Relaxed point defects in Pt3Ge2 (Pnma)

Each is one defect in a periodic cell, named by the atoms that it adds and removes. Nearby atoms may have rearranged, and its site needn't be the most stable one. Unless it was free, the lattice is the bulk crystal's, which may come from another functional.

One Pt vacancy (Ge32Pt47), relaxed in r2SCAN:
79
Lattice="0 7.5756 -6.9127 0 0 13.8255 12.3036 0 0" pbc="T T T"
Pt 1.075 7.127 -6.039
Ge 9.286 7.395 -6.049
Ge 12.204 5.696 -4.309
Pt 7.24 7.121 -4.345
Ge 3.12 7.394 -4.331
Pt 9.634 5.698 -4.103
Pt 5.03 3.335 -2.584
Ge 9.194 3.608 -2.591
Pt 1.132 4.228 -2.594
Ge 6.069 5.68 -2.58
Pt 1.118 7.158 -2.609
Pt 3.5 5.695 -2.424
Pt 9.662 5.698 -1.053
Pt 11.231 3.358 -0.868
Ge 3.018 3.605 -0.86
Pt 7.278 4.225 -0.864
Ge 12.238 5.704 -0.872
Pt 7.273 7.129 -0.854
Ge 6.265 1.901 -0.846
Pt 8.839 1.901 -0.652
Pt 3.473 5.687 0.627
Pt 5.031 0.44 0.835
Ge 6.04 5.68 0.839
Ge 0.07 1.907 0.907
Pt 5.021 3.365 0.867
Ge 9.277 3.981 0.863
Pt 1.097 4.242 0.949
Pt 1.09 7.124 0.884
Ge 9.289 7.394 0.87
Pt 2.644 1.888 1.065
Pt 8.799 1.9 2.387
Pt 11.185 0.47 2.631
Ge 6.223 1.893 2.562
Ge 3.097 3.965 2.597
Pt 7.239 4.241 2.581
Pt 7.259 7.126 2.577
Ge 3.117 7.35 2.613
Pt 11.207 3.365 2.679
Ge 12.225 5.65 2.695
Pt 9.631 5.679 2.814
Pt 2.652 1.936 4.126
Ge 9.175 0.21 4.321
Pt 5.062 0.453 4.333
Ge 0.209 2.006 4.295
Pt 5.044 3.32 4.34
Ge 9.167 3.592 4.325
Ge 6.058 5.676 4.336
Pt 1.102 7.05 4.317
Pt 3.453 5.609 4.52
Pt 11.24 3.36 5.943
Pt 9.65 5.679 5.863
Ge 3.04 0.191 6.043
Pt 11.22 0.481 5.998
Ge 2.995 3.578 6.033
Ge 12.25 5.656 5.963
Ge 6.256 1.887 6.086
Pt 7.264 4.231 6.058
Pt 7.281 7.138 6.054
Pt 8.825 1.9 6.276
Pt 3.459 5.687 7.561
Pt 1.097 4.223 7.708
Pt 5.035 0.434 7.793
Ge 0.07 1.904 7.764
Pt 5.012 3.354 7.757
Ge 9.275 3.978 7.785
Ge 6.03 5.679 7.752
Pt 2.649 1.87 7.99
Pt 8.817 1.898 9.319
Pt 11.197 0.44 9.498
Ge 6.234 1.897 9.488
Pt 11.2 3.367 9.501
Ge 3.095 3.959 9.494
Pt 7.247 4.232 9.493
Pt 2.656 1.845 11.038
Ge 9.202 0.19 11.237
Pt 5.074 0.441 11.246
Ge 0.114 1.887 11.206
Pt 11.217 0.452 12.95
Ge 3.028 0.172 12.955
